Relaxed structures: Pm-3m KZnF3(110) on P42/mnm SnO2(100)

2 cells of KZnF3(110) on 3 of SnO2(100), with [1-10] along [01-1]; the film is strained by +2.0% and −2.7% in the plane and +0.4% along its normal. The learned potential PET-MAD placed the film on the substrate, for up to three pairs of terminations. DFT then relaxed up to 6 Å on each side of the interface, with the rest of the substrate held and the rest of the film rigid, and the same atoms of each slab alone.

The interface (42 F, 14 K, 48 O, 24 Sn and 14 Zn atoms), relaxed in r2SCAN+rVV10:
142
Lattice="3.2048 4.7519 0 -6.4097 4.7519 0 0 0 53.76" pbc="T T F"
O -0.001 1.725 7.428
O -3.206 6.477 7.428
O -0.001 6.477 7.428
Sn -1.603 2.321 8.463
Sn -4.808 7.073 8.463
Sn -1.603 7.073 8.463
O -3.205 3.425 9.322
O 0 3.425 9.322
O -3.205 8.177 9.322
O -4.809 5.725 9.98
O -1.604 5.725 9.98
O 1.601 5.725 9.98
Sn -0.001 0.005 10.865
Sn -3.206 4.757 10.865
Sn -0.001 4.757 10.865
O -4.809 3.822 11.772
O -1.604 3.822 11.772
O 1.601 3.822 11.772
O 0 1.451 12.324
O -3.205 6.203 12.324
O 0 6.203 12.324
Sn -1.602 2.376 13.236
Sn 1.602 2.376 13.236
Sn -1.602 7.128 13.236
O -3.205 3.299 14.16
O 0 3.3 14.16
O -3.205 8.052 14.16
O -4.807 5.676 14.689
O -1.602 5.676 14.689
O 1.602 5.676 14.689
Sn 0 0 15.613
Sn -3.205 4.752 15.613
Sn 0 4.752 15.613
O -4.807 3.828 16.536
O -1.602 3.828 16.536
O 1.602 3.828 16.536
O 0 1.452 17.065
O -3.205 6.204 17.065
O 0 6.204 17.065
Sn -1.602 2.376 17.988
Sn 1.602 2.376 17.988
Sn -1.602 7.128 17.988
O -3.205 3.299 18.912
O 0 3.3 18.912
O -3.205 8.052 18.912
O -4.807 5.676 19.441
O -1.602 5.676 19.441
O 1.602 5.676 19.441
Sn 0 0 20.364
Sn -3.205 4.752 20.364
Sn 0 4.752 20.364
O -4.807 3.821 21.275
O -1.597 3.818 21.281
O 1.597 3.841 21.282
O 0.011 1.452 21.834
O -3.213 6.207 21.812
O 0 6.183 21.825
Sn -1.595 2.356 22.731
Sn 1.607 2.417 22.739
Sn -1.614 7.118 22.732
O -3.191 3.292 23.594
O -3.203 8.125 23.602
O -0.017 3.314 23.703
O -1.623 5.699 24.214
O -4.767 5.795 24.217
O 1.588 5.732 24.272
Sn -3.228 4.686 25.034
Sn -6.383 4.775 25.11
Sn -0.011 4.733 25.183
O -4.799 3.856 25.903
O -1.708 4.027 26.203
O 1.657 3.984 26.181
F 0.282 1.462 26.595
F -0.241 6.153 26.643
F -3.272 6.175 27.524
Zn 1.532 2.707 27.723
Zn -1.564 5.03 27.927
K -1.579 1.558 28.235
K -4.82 3.801 28.312
F -0.023 3.808 28.352
F 2.455 3.797 29.345
F 0.905 1.42 29.382
F -2.491 3.912 29.409
F -0.93 6.262 29.416
Zn -0.003 0.281 30.806
F -1.617 1.471 30.859
Zn -3.224 2.665 30.855
K 0.014 3.831 30.891
K -3.245 6.24 30.853
F -4.828 3.838 30.965
F 0.789 1.473 32.266
F -2.415 3.849 32.266
F 2.392 3.849 32.266
F -0.813 6.225 32.266
K -1.614 1.473 33.698
Zn 1.591 2.661 33.698
K -4.819 3.849 33.698
F -0.012 3.849 33.698
Zn -1.614 5.037 33.698
F -3.217 6.225 33.698
F 0.789 1.473 35.13
F -2.415 3.849 35.13
F 2.392 3.849 35.13
F -0.813 6.225 35.13
Zn -0.012 0.285 36.562
F -1.614 1.473 36.562
Zn -3.217 2.661 36.562
F -4.819 3.849 36.562
K -0.012 3.849 36.562
K -3.217 6.225 36.562
F 0.789 1.473 37.994
F -2.415 3.849 37.994
F 2.392 3.849 37.994
F -0.813 6.225 37.994
K -1.614 1.473 39.426
Zn 1.591 2.661 39.426
K -4.819 3.849 39.426
F -0.012 3.849 39.426
Zn -1.614 5.037 39.426
F -3.217 6.225 39.426
F 0.789 1.473 40.858
F -2.415 3.849 40.858
F 2.392 3.849 40.858
F -0.813 6.225 40.858
Zn -0.012 0.283 42.293
F -1.601 1.49 42.293
Zn -3.217 2.659 42.293
K -0.039 3.82 42.278
F -4.805 3.866 42.293
K -3.243 6.196 42.278
F 2.326 3.744 43.561
F -0.879 6.12 43.561
F 0.725 1.383 43.859
F -2.479 3.759 43.859
Zn 1.615 2.68 45.1
Zn -1.59 5.056 45.1
K -1.675 1.3 45.211
F -0.189 3.594 45.184
K -4.88 3.676 45.211
F -3.394 5.97 45.184
F 2.424 3.856 46.31
F -0.781 6.232 46.31

The strained slab of Pm-3m KZnF3(110) alone (42 F, 14 K and 14 Zn atoms), relaxed in r2SCAN+rVV10:
70
Lattice="3.2048 4.7519 0 -6.4097 4.7519 0 0 0 33.6" pbc="T T F"
F 2.426 3.839 7.057
F -0.78 6.215 7.056
K -1.654 1.307 8.1
K -4.859 3.683 8.102
F -0.174 3.603 8.189
F -3.378 5.979 8.191
Zn 1.621 2.677 8.279
Zn -1.584 5.052 8.279
F 0.719 1.365 9.487
F -2.485 3.74 9.487
F 2.323 3.74 9.813
F -0.881 6.115 9.813
Zn -0.008 0.284 11.066
F -1.591 1.497 11.073
Zn -3.213 2.659 11.066
K -0.037 3.824 11.103
F -4.796 3.873 11.072
K -3.242 6.2 11.102
F 0.792 1.475 12.505
F -2.412 3.851 12.505
F 2.395 3.851 12.505
F -0.81 6.227 12.505
K -1.611 1.475 13.937
Zn 1.594 2.663 13.937
K -4.816 3.851 13.937
F -0.009 3.851 13.937
Zn -1.611 5.039 13.937
F -3.214 6.227 13.937
F 0.792 1.475 15.369
F -2.412 3.851 15.369
F 2.395 3.851 15.369
F -0.81 6.227 15.369
Zn -0.009 0.287 16.801
F -1.611 1.475 16.801
Zn -3.214 2.663 16.801
F -4.816 3.851 16.801
K -0.009 3.851 16.801
K -3.214 6.227 16.801
F 0.792 1.475 18.233
F -2.412 3.851 18.233
F 2.395 3.851 18.233
F -0.81 6.227 18.233
K -1.611 1.475 19.665
Zn 1.594 2.663 19.665
K -4.816 3.851 19.665
F -0.009 3.851 19.665
Zn -1.611 5.039 19.665
F -3.214 6.227 19.665
F 0.792 1.475 21.097
F -2.412 3.851 21.097
F 2.395 3.851 21.097
F -0.81 6.227 21.097
Zn -0.009 0.285 22.532
F -1.597 1.492 22.532
Zn -3.214 2.661 22.532
K -0.035 3.822 22.517
F -4.802 3.868 22.532
K -3.24 6.198 22.517
F 2.329 3.746 23.8
F -0.876 6.122 23.8
F 0.728 1.385 24.098
F -2.476 3.761 24.098
Zn 1.618 2.682 25.339
Zn -1.587 5.058 25.339
F -0.186 3.596 25.422
F -3.391 5.972 25.422
K -1.672 1.302 25.45
K -4.877 3.678 25.45
F 2.427 3.858 26.549
F -0.777 6.234 26.549
